Relaxed structures: R-3m KPrO2(10-14) on Fm-3m SrTe(100)

4 cells of KPrO2(10-14) on 5 of SrTe(100), with [04-4-1] along [01-3]; the film is strained by +2.4% and −0.4% in the plane and −0.5% along its normal. The learned potential PET-MAD placed the film on the substrate, for up to three pairs of terminations. DFT then relaxed up to 6 Å on each side of the interface, with the rest of the substrate held and the rest of the film rigid, and the same atoms of each slab alone.

The interface (28 K, 56 O, 28 Pr, 30 Sr and 30 Te atoms), relaxed in r2SCAN+rVV10:
172
Lattice="4.723 9.446 0 -9.446 4.723 0 0 0 50.4" pbc="T T F"
Te -9.442 4.727 7.222
Te -4.719 4.727 7.222
Te 0.004 4.727 7.222
Te -4.719 9.45 7.222
Te 0.004 9.45 7.222
Sr -2.355 2.364 7.348
Sr -7.078 7.087 7.348
Sr -2.355 7.087 7.348
Sr 2.368 7.087 7.348
Sr -2.355 11.81 7.348
Te -2.358 2.365 10.606
Sr -9.439 4.728 10.563
Sr -4.716 4.728 10.563
Sr 0.007 4.728 10.563
Te -7.081 7.089 10.606
Te -2.358 7.089 10.606
Te 2.365 7.089 10.606
Sr -4.716 9.45 10.563
Sr 0.007 9.45 10.563
Te -2.358 11.812 10.606
Te 0 0 13.914
Sr -2.361 2.361 13.914
Te -4.723 4.723 13.914
Te 0 4.723 13.914
Sr -7.085 7.085 13.914
Sr -2.361 7.085 13.914
Sr 2.361 7.085 13.914
Te -4.723 9.446 13.914
Te 0 9.446 13.914
Sr -2.362 11.808 13.914
Sr 0 0 17.253
Te -2.361 2.361 17.253
Sr -4.723 4.723 17.253
Sr 0 4.723 17.253
Te -7.085 7.085 17.253
Te -2.361 7.085 17.253
Te 2.361 7.085 17.253
Sr -4.723 9.446 17.253
Sr 0 9.446 17.253
Te -2.362 11.808 17.253
Te -9.423 4.726 20.521
Te -4.723 4.721 20.54
Te -4.712 9.443 20.518
Sr -2.354 2.364 20.647
Te 0.013 4.717 20.632
Sr -7.088 7.111 20.598
Sr -2.301 7.081 20.59
Sr 2.325 7.104 20.582
Sr -2.337 11.774 20.6
Te 0.005 9.463 20.678
Sr -0.028 0.094 23.693
Sr -4.72 4.635 23.722
Sr -4.71 9.435 23.694
Te -2.456 7.021 23.92
Te 2.501 7.155 23.881
Te -7.013 7.056 24.007
Te -2.439 11.816 24.031
Te -2.31 2.407 24.09
Sr 0.158 4.908 24.157
Sr -0.098 9.343 24.385
O 0.255 5.263 26.534
O -0.602 9.043 26.731
Pr -1.575 6.741 27.207
K 2.186 7.957 27.184
K -6.284 9.032 27.206
K -3.878 2.182 27.28
Pr -0.36 3.079 27.334
K -5.098 5.698 27.363
Pr -2.595 10.409 27.37
Pr -8.396 4.418 27.531
O -7.779 6.685 27.546
O -1.17 0.824 27.578
O -2.506 4.554 27.598
O -3.577 8.11 27.562
O -4.678 11.574 27.59
O -1.716 12.587 27.552
O -1.572 6.742 29.591
O -0.488 3.188 29.668
O -2.766 10.246 29.718
O -3.987 13.782 29.808
Pr -1.391 0.876 29.936
Pr -2.567 4.459 29.909
K 0.99 5.612 29.945
Pr -3.719 7.995 29.909
K -0.154 9.165 29.891
Pr -4.914 11.497 29.934
O -3.436 2.16 30.143
K -6.064 3.249 30.073
K -7.293 6.839 30.052
O 2.438 8.047 30.127
O -5.818 9.259 30.136
O -4.616 5.751 30.156
O -1.504 0.839 32.373
O -2.685 4.381 32.373
O -3.865 7.923 32.373
O -5.046 11.466 32.373
Pr -3.6 2.125 32.563
K -0.061 3.31 32.564
K -8.327 4.49 32.564
Pr -4.78 5.667 32.563
K -1.242 6.852 32.564
Pr 2.304 8.029 32.563
Pr -5.961 9.21 32.563
K -2.423 10.394 32.564
O -5.702 3.41 32.751
O 1.383 5.772 32.751
O -6.882 6.953 32.751
O 0.202 9.314 32.751
O -3.77 2.052 34.974
O -4.95 5.594 34.974
O 2.134 7.955 34.974
O -6.131 9.136 34.974
K -1.146 0.98 35.165
Pr -5.865 3.338 35.164
K -2.327 4.522 35.165
Pr 1.219 5.699 35.164
Pr -7.046 6.88 35.164
K -3.508 8.065 35.165
Pr 0.039 9.242 35.164
K -4.689 11.607 35.165
O 0.298 3.442 35.352
O -7.967 4.623 35.352
O -0.883 6.985 35.352
O -2.064 10.527 35.352
O -6.035 3.264 37.575
O 1.049 5.626 37.575
O -7.216 6.807 37.575
O -0.131 9.168 37.575
K -3.412 2.193 37.766
Pr 0.134 3.37 37.765
Pr -8.131 4.551 37.765
K -4.593 5.735 37.766
Pr -1.046 6.912 37.765
K 2.492 8.097 37.766
K -5.773 9.277 37.766
Pr -2.227 10.454 37.765
O -0.787 1.113 37.953
O -1.968 4.655 37.953
O -3.148 8.197 37.953
O -4.329 11.739 37.953
O -0.07 3.306 40.196
O -8.335 4.487 40.196
O -1.251 6.849 40.196
O -2.432 10.391 40.196
Pr -0.957 1.043 40.431
K -5.718 3.394 40.375
Pr -2.138 4.585 40.431
K 1.366 5.756 40.375
K -6.899 6.936 40.375
Pr -3.319 8.128 40.431
K 0.185 9.298 40.375
Pr -4.5 11.67 40.431
O -3.083 2.303 40.636
O -4.264 5.846 40.636
O 2.82 8.207 40.636
O -5.445 9.388 40.636
O -1.188 0.963 42.785
O -2.369 4.505 42.785
O -3.549 8.047 42.785
O -4.73 11.589 42.785
Pr -3.353 2.214 42.966
O -5.31 3.522 43.036
Pr -4.534 5.756 42.966
O 1.774 5.883 43.036
O -6.491 7.064 43.036
Pr 2.551 8.118 42.966
Pr -5.715 9.298 42.966
O 0.594 9.425 43.036
K 0.281 3.427 43.134
K -7.984 4.608 43.134
K -0.9 6.969 43.134
K -2.08 10.511 43.134

The strained slab of R-3m KPrO2(10-14) alone (28 K, 56 O and 28 Pr atoms), relaxed in r2SCAN+rVV10:
112
Lattice="4.723 9.446 0 -9.446 4.723 0 0 0 30.24" pbc="T T F"
K -3.835 2.042 7.193
K -5.016 5.584 7.194
K 2.069 7.944 7.193
K -6.195 9.125 7.193
O 0.578 5.478 7.305
O -7.687 6.658 7.305
O -0.603 9.02 7.305
O -1.783 12.562 7.305
Pr -0.21 3.247 7.419
Pr -8.476 4.428 7.419
Pr -1.392 6.789 7.419
Pr -2.572 10.332 7.419
O -1.186 0.954 7.525
O -2.367 4.496 7.525
O -3.548 8.038 7.525
O -4.729 11.58 7.525
O -0.451 3.167 9.702
O -1.631 6.709 9.702
O -2.812 10.251 9.702
O -3.993 13.793 9.702
Pr -1.409 0.879 9.883
K -6.081 3.261 9.942
Pr -2.59 4.421 9.883
K 1.004 5.623 9.942
K -7.262 6.803 9.942
Pr -3.771 7.964 9.883
K -0.177 9.164 9.942
Pr -4.952 11.506 9.883
O -3.46 2.163 10.097
O -4.64 5.706 10.097
O 2.444 8.067 10.097
O -5.821 9.248 10.097
O -1.538 0.823 12.332
O -2.719 4.366 12.332
O -3.9 7.908 12.332
O -5.081 11.45 12.332
Pr -3.634 2.11 12.523
K -0.096 3.294 12.523
K -8.361 4.475 12.523
Pr -4.815 5.652 12.523
K -1.277 6.836 12.523
Pr 2.269 8.013 12.523
Pr -5.996 9.194 12.523
K -2.458 10.379 12.523
O -5.736 3.395 12.71
O 1.348 5.756 12.71
O -6.917 6.937 12.71
O 0.167 9.299 12.71
O -3.804 2.036 14.933
O -4.985 5.578 14.933
O 2.1 7.94 14.933
O -6.166 9.121 14.933
K -1.181 0.965 15.124
Pr -5.9 3.322 15.123
K -2.362 4.507 15.124
Pr 1.185 5.684 15.123
Pr -7.081 6.864 15.123
K -3.542 8.049 15.124
Pr 0.004 9.226 15.123
K -4.723 11.591 15.124
O 0.263 3.427 15.311
O -8.002 4.607 15.311
O -0.917 6.969 15.311
O -2.098 10.511 15.311
O -6.07 3.249 17.534
O 1.015 5.61 17.534
O -7.251 6.791 17.534
O -0.166 9.153 17.534
K -3.446 2.177 17.725
Pr 0.1 3.354 17.724
Pr -8.166 4.535 17.724
K -4.627 5.72 17.725
Pr -1.081 6.897 17.724
K 2.457 8.081 17.725
K -5.808 9.262 17.725
Pr -2.262 10.439 17.724
O -0.822 1.097 17.912
O -2.002 4.64 17.912
O -3.183 8.182 17.912
O -4.364 11.724 17.912
O -0.105 3.291 20.155
O -8.37 4.472 20.155
O -1.286 6.833 20.155
O -2.466 10.375 20.155
K -5.753 3.379 20.334
K 1.331 5.74 20.334
K -6.934 6.921 20.334
K 0.151 9.283 20.334
Pr -0.992 1.028 20.39
Pr -2.173 4.57 20.39
Pr -3.353 8.112 20.39
Pr -4.534 11.654 20.39
O -3.118 2.288 20.595
O -4.299 5.83 20.595
O 2.786 8.192 20.595
O -5.479 9.372 20.595
O -1.223 0.947 22.744
O -2.403 4.489 22.744
O -3.584 8.032 22.744
O -4.765 11.574 22.744
Pr -3.388 2.198 22.925
Pr -4.569 5.741 22.925
Pr 2.516 8.102 22.925
Pr -5.749 9.283 22.925
O -5.345 3.506 22.995
O 1.74 5.868 22.995
O -6.526 7.048 22.995
O 0.559 9.41 22.995
K 0.246 3.411 23.093
K -8.019 4.592 23.093
K -0.934 6.954 23.093
K -2.115 10.496 23.093
